Relaxed structures: R-3m Ba2NF(0001) on P63/mmc MoSe2(0001)

6 cells of Ba2NF(0001) on 8 of MoSe2(0001), with [1-100] along [11-20]; the film is strained by −3.9% and −3.9% in the plane and +3.3% along its normal. The learned potential PET-MAD placed the film on the substrate, for up to three pairs of terminations. DFT then relaxed up to 6 Å on each side of the interface, with the rest of the substrate held and the rest of the film rigid, and the same atoms of each slab alone.

The interface (48 Ba, 24 F, 32 Mo, 24 N and 64 Se atoms), relaxed in r2SCAN+rVV10:
192
Lattice="6.6199 0 0 0 11.466 0 0 0 64.8" pbc="T T F"
Se 1.66 0.955 6.508
Se 4.97 0.955 6.508
Se 0.005 3.822 6.508
Se 3.315 3.822 6.508
Se 1.66 6.688 6.508
Se 4.97 6.688 6.508
Se 0.005 9.555 6.508
Se 3.315 9.555 6.508
Mo 0.003 1.91 8.163
Mo 3.313 1.91 8.163
Mo 1.658 4.777 8.163
Mo 4.968 4.777 8.163
Mo 0.003 7.643 8.163
Mo 3.313 7.643 8.163
Mo 1.658 10.51 8.163
Mo 4.968 10.51 8.163
Se 1.657 0.954 9.812
Se 4.967 0.954 9.812
Se 0.002 3.82 9.812
Se 3.312 3.82 9.812
Se 1.657 6.687 9.812
Se 4.967 6.687 9.812
Se 0.002 9.553 9.812
Se 3.312 9.553 9.812
Se 0 1.911 13.097
Se 3.31 1.911 13.097
Se 1.655 4.777 13.097
Se 4.965 4.777 13.097
Se 0 7.644 13.097
Se 3.31 7.644 13.097
Se 1.655 10.51 13.097
Se 4.965 10.51 13.097
Mo 1.655 0.956 14.756
Mo 4.965 0.956 14.756
Mo 0 3.822 14.756
Mo 3.31 3.822 14.756
Mo 1.655 6.688 14.756
Mo 4.965 6.688 14.756
Mo 0 9.555 14.756
Mo 3.31 9.555 14.756
Se 0 1.911 16.416
Se 3.31 1.911 16.416
Se 1.655 4.777 16.416
Se 4.965 4.777 16.416
Se 0 7.644 16.416
Se 3.31 7.644 16.416
Se 1.655 10.51 16.416
Se 4.965 10.51 16.416
Se 1.655 0.956 19.66
Se 4.965 0.956 19.66
Se 0 3.822 19.66
Se 3.31 3.822 19.66
Se 1.655 6.688 19.66
Se 4.965 6.688 19.66
Se 0 9.555 19.66
Se 3.31 9.555 19.66
Mo 0 1.911 21.319
Mo 3.31 1.911 21.319
Mo 1.655 4.777 21.319
Mo 4.965 4.777 21.319
Mo 0 7.644 21.319
Mo 3.31 7.644 21.319
Mo 1.655 10.51 21.319
Mo 4.965 10.51 21.319
Se 1.655 0.956 22.978
Se 4.965 0.956 22.978
Se 0 3.822 22.978
Se 3.31 3.822 22.978
Se 1.655 6.688 22.978
Se 4.965 6.688 22.978
Se 0 9.555 22.978
Se 3.31 9.555 22.978
Se 3.312 1.931 26.179
Se 6.615 1.934 26.177
Se 1.644 4.797 26.214
Se 4.951 4.805 26.216
Se 3.298 7.647 26.229
Se 6.612 7.643 26.23
Se 1.639 10.513 26.194
Se 4.952 10.502 26.194
Mo 1.649 0.976 27.83
Mo 4.969 0.959 27.828
Mo 3.302 3.83 27.862
Mo 6.604 3.83 27.858
Mo 1.647 6.693 27.894
Mo 4.955 6.703 27.892
Mo 3.294 9.572 27.867
Mo 6.602 9.567 27.864
Se 3.331 1.899 29.473
Se 6.612 1.911 29.501
Se 1.633 4.758 29.517
Se 4.955 4.777 29.544
Se 3.3 7.675 29.533
Se 4.951 10.533 29.526
Se 1.628 10.556 29.484
Se 6.613 7.664 29.555
F 2.388 6.071 32.022
F 2.253 2.264 32.05
F 2.443 9.807 32.072
Ba 3.482 0.336 33.218
Ba 0.08 2.225 33.246
Ba 3.487 4.133 33.247
Ba 0.155 6.038 33.204
Ba 0.16 9.855 33.182
Ba 3.565 7.93 33.264
N 1.205 0.304 34.612
N 1.206 4.143 34.639
N 1.198 7.948 34.629
N 4.497 2.221 35.035
N 4.502 6.036 35.039
N 4.513 9.876 34.999
Ba 2.307 2.217 36.301
Ba 2.313 6.042 36.31
Ba 2.323 9.867 36.277
Ba 5.662 0.3 36.374
Ba 5.66 4.135 36.394
Ba 5.678 7.958 36.378
F 3.412 0.311 38.234
F 0.101 2.222 38.234
F 3.412 4.133 38.234
F 0.101 6.044 38.234
F 3.412 7.955 38.234
F 0.101 9.866 38.234
Ba 1.204 0.31 40.081
Ba 4.514 2.221 40.081
Ba 1.204 4.132 40.081
Ba 4.514 6.043 40.081
Ba 1.204 7.954 40.081
Ba 4.514 9.865 40.081
N 5.62 0.309 41.626
N 2.31 2.22 41.626
N 5.62 4.131 41.626
N 2.31 6.042 41.626
N 5.62 7.953 41.626
N 2.31 9.864 41.626
Ba 3.412 0.311 43.172
Ba 0.102 2.222 43.172
Ba 3.412 4.133 43.172
Ba 0.102 6.044 43.172
Ba 3.412 7.955 43.172
Ba 0.102 9.866 43.172
F 1.205 0.311 45.022
F 4.515 2.222 45.022
F 1.205 4.133 45.022
F 4.515 6.044 45.022
F 1.205 7.955 45.022
F 4.515 9.866 45.022
Ba 5.617 0.31 46.869
Ba 2.307 2.221 46.869
Ba 5.617 4.132 46.869
Ba 2.307 6.043 46.869
Ba 5.617 7.954 46.869
Ba 2.307 9.865 46.869
N 3.413 0.309 48.414
N 0.103 2.22 48.414
N 3.413 4.131 48.414
N 0.103 6.042 48.414
N 3.413 7.953 48.414
N 0.103 9.864 48.414
Ba 1.206 0.311 49.96
Ba 4.516 2.222 49.96
Ba 1.206 4.133 49.96
Ba 4.516 6.044 49.96
Ba 1.206 7.955 49.96
Ba 4.516 9.866 49.96
F 5.618 0.311 51.809
F 2.308 2.222 51.809
F 5.618 4.133 51.809
F 2.308 6.044 51.809
F 5.618 7.955 51.809
F 2.308 9.866 51.809
Ba 0.103 2.222 53.698
Ba 0.103 6.044 53.698
Ba 0.104 9.866 53.698
Ba 3.4 0.316 53.774
Ba 3.4 4.138 53.774
Ba 3.4 7.96 53.774
N 1.205 0.303 55.112
N 1.205 4.125 55.112
N 1.205 7.947 55.112
N 4.521 2.229 55.412
N 4.521 6.051 55.412
N 4.521 9.873 55.412
Ba 5.628 0.313 56.825
Ba 5.628 4.135 56.825
Ba 5.628 7.957 56.825
Ba 2.33 2.225 56.872
Ba 2.33 6.047 56.872
Ba 2.33 9.869 56.872
F 3.433 0.313 58.23
F 3.433 4.135 58.23
F 3.433 7.957 58.23

The strained slab of R-3m Ba2NF(0001) alone (48 Ba, 24 F and 24 N atoms), relaxed in r2SCAN+rVV10:
96
Lattice="6.6199 0 0 0 11.466 0 0 0 40.32" pbc="T T F"
F 2.312 2.224 7.038
F 2.312 6.046 7.038
F 2.312 9.868 7.038
Ba 3.435 0.313 8.367
Ba 0.121 2.223 8.406
Ba 3.435 4.135 8.367
Ba 0.121 6.045 8.406
Ba 3.435 7.957 8.367
Ba 0.121 9.867 8.406
N 1.213 0.313 9.785
N 1.213 4.135 9.785
N 1.213 7.957 9.785
N 4.506 2.224 10.13
N 4.506 6.046 10.13
N 4.506 9.868 10.13
Ba 5.643 0.312 11.532
Ba 2.325 2.224 11.459
Ba 5.643 4.135 11.532
Ba 2.325 6.046 11.459
Ba 5.643 7.956 11.532
Ba 2.325 9.868 11.459
F 3.424 0.311 13.374
F 0.114 2.222 13.374
F 3.424 4.133 13.374
F 0.114 6.044 13.374
F 3.424 7.955 13.374
F 0.114 9.866 13.374
Ba 1.217 0.309 15.221
Ba 4.527 2.22 15.221
Ba 1.217 4.131 15.221
Ba 4.527 6.042 15.221
Ba 1.217 7.953 15.221
Ba 4.527 9.864 15.221
N 5.632 0.309 16.766
N 2.322 2.22 16.766
N 5.632 4.131 16.766
N 2.322 6.042 16.766
N 5.632 7.953 16.766
N 2.322 9.864 16.766
Ba 3.425 0.31 18.312
Ba 0.115 2.221 18.312
Ba 3.425 4.133 18.312
Ba 0.115 6.043 18.312
Ba 3.425 7.954 18.312
Ba 0.115 9.866 18.312
F 1.217 0.311 20.161
F 4.527 2.222 20.161
F 1.217 4.133 20.161
F 4.527 6.044 20.161
F 1.217 7.955 20.161
F 4.527 9.866 20.161
Ba 5.63 0.309 22.008
Ba 2.32 2.22 22.008
Ba 5.63 4.131 22.008
Ba 2.32 6.042 22.008
Ba 5.63 7.953 22.008
Ba 2.32 9.864 22.008
N 3.425 0.309 23.553
N 0.115 2.22 23.553
N 3.425 4.131 23.553
N 0.115 6.042 23.553
N 3.425 7.953 23.553
N 0.115 9.864 23.553
Ba 1.218 0.31 25.1
Ba 4.528 2.221 25.1
Ba 1.218 4.133 25.1
Ba 4.528 6.043 25.1
Ba 1.218 7.954 25.1
Ba 4.528 9.866 25.1
F 5.631 0.311 26.949
F 2.321 2.222 26.949
F 5.631 4.133 26.949
F 2.321 6.044 26.949
F 5.631 7.955 26.949
F 2.321 9.866 26.949
Ba 0.116 2.222 28.838
Ba 0.116 6.044 28.838
Ba 0.116 9.866 28.838
Ba 3.413 0.316 28.913
Ba 3.413 4.138 28.913
Ba 3.413 7.96 28.913
N 1.218 0.303 30.252
N 1.218 4.125 30.252
N 1.218 7.947 30.252
N 4.533 2.228 30.552
N 4.533 6.05 30.552
N 4.533 9.872 30.552
Ba 5.641 0.312 31.964
Ba 2.343 2.224 32.012
Ba 5.641 4.134 31.964
Ba 2.343 6.046 32.012
Ba 5.641 7.956 31.964
Ba 2.343 9.868 32.012
F 3.445 0.312 33.369
F 3.445 4.135 33.369
F 3.445 7.956 33.369
